Relaxed point defects in Ru2Ge3 (Pbcn)

Each is one defect in a periodic cell, named by the atoms that it adds and removes. Nearby atoms may have rearranged, and its site needn't be the most stable one. Unless it was free, the lattice is the bulk crystal's, which may come from another functional.

One interstitial S atom (Ge48Ru32S), relaxed in r2SCAN with the lattice free:
81
Lattice="-0.0088 9.2895 5.7725 -0.0137 -9.2698 5.7407 11.5543 0.013 5.7341" pbc="T T T"
Ru -0.002 0.415 1.414
Ge 0.861 -2.023 2.622
Ge 2.002 0.616 3.349
Ru 2.892 2.891 4.223
Ru 2.819 -1.76 4.256
Ru 0.011 -0.419 4.286
Ru 5.735 -0.577 4.411
Ge 1.548 -3.717 5.17
Ge 9.573 0.652 5.213
Ge 4.25 1.088 5.199
Ge 1.462 5.641 5.176
Ge 0.852 -7.221 5.546
Ge 0.834 1.975 5.474
Ge 4.836 -2.283 5.855
Ge 6.596 2.711 6.029
Ge 3.79 -5.213 6.176
Ge 1.971 -0.61 6.214
Ge 7.447 -0.788 6.309
Ge 3.485 3.991 6.252
Ru 2.845 -7.534 7.109
Ru 5.771 -4.184 7.141
Ru 2.881 -2.896 7.148
Ru 2.764 1.671 7.136
Ru 5.504 4.779 7.134
Ru 2.863 6.399 7.13
Ru 0.025 -3.951 7.16
Ru 8.621 -2.857 7.22
Ru 5.736 0.684 7.186
Ru 8.682 1.74 7.202
Ge 1.578 -5.54 8.025
Ge 7.773 -5.236 8.102
Ge 4.075 -0.792 8.123
Ge 9.551 -0.575 8.121
Ge 1.505 3.689 8.101
Ge 7.75 4.083 8.083
Ge 4.156 8.44 8.116
Ge 4.9 -6.583 8.346
Ge 4.828 2.662 8.314
Ge 0.815 -1.98 8.362
Ge 10.677 2.103 8.723
Ge 6.63 -2.567 8.796
Ge 3.73 -4.036 9.108
Ge 10.026 -3.671 9.123
Ge 7.236 1.023 9.148
Ge 3.766 5.297 9.126
Ge 7.254 -8.266 9.175
Ge 1.939 0.654 9.169
Ge 10.018 5.59 9.168
Ge 6.495 6.577 9.546
Ru 11.542 -5.32 10.027
Ru 5.819 -4.991 10.004
Ru 2.786 -1.74 10.005
Ru 5.746 -0.681 10.043
Ru 2.916 2.901 10.014
Ru 11.545 3.959 10.03
Ru 5.79 4.255 10.015
Ru 8.621 -6.393 10.065
Ru 8.734 -1.737 10.064
Ru 8.613 2.894 10.074
Ru 8.729 7.539 10.131
Ge 7.907 -4.01 10.858
Ge 9.626 0.707 10.927
Ge 4.22 0.964 10.938
Ge 7.888 5.148 11.092
Ge 4.835 -2.723 11.154
Ge 10.743 -1.986 11.677
Ge 6.619 2.668 11.713
Ge 10.679 7.308 11.754
Ge 7.466 -0.594 11.879
Ge 9.915 -5.478 12.027
Ge 1.992 -0.6 12.002
Ge 10.062 3.62 12.043
Ru 8.8 -2.9 12.911
Ru 11.509 0.423 12.91
Ru 5.743 0.774 12.94
Ru 11.521 5.329 12.924
Ru 8.676 1.733 12.954
S 6.582 -2.504 13.112
Ge 9.511 -0.607 13.863
Ge 10.67 2.011 14.604
Ru 11.522 -0.4 15.794
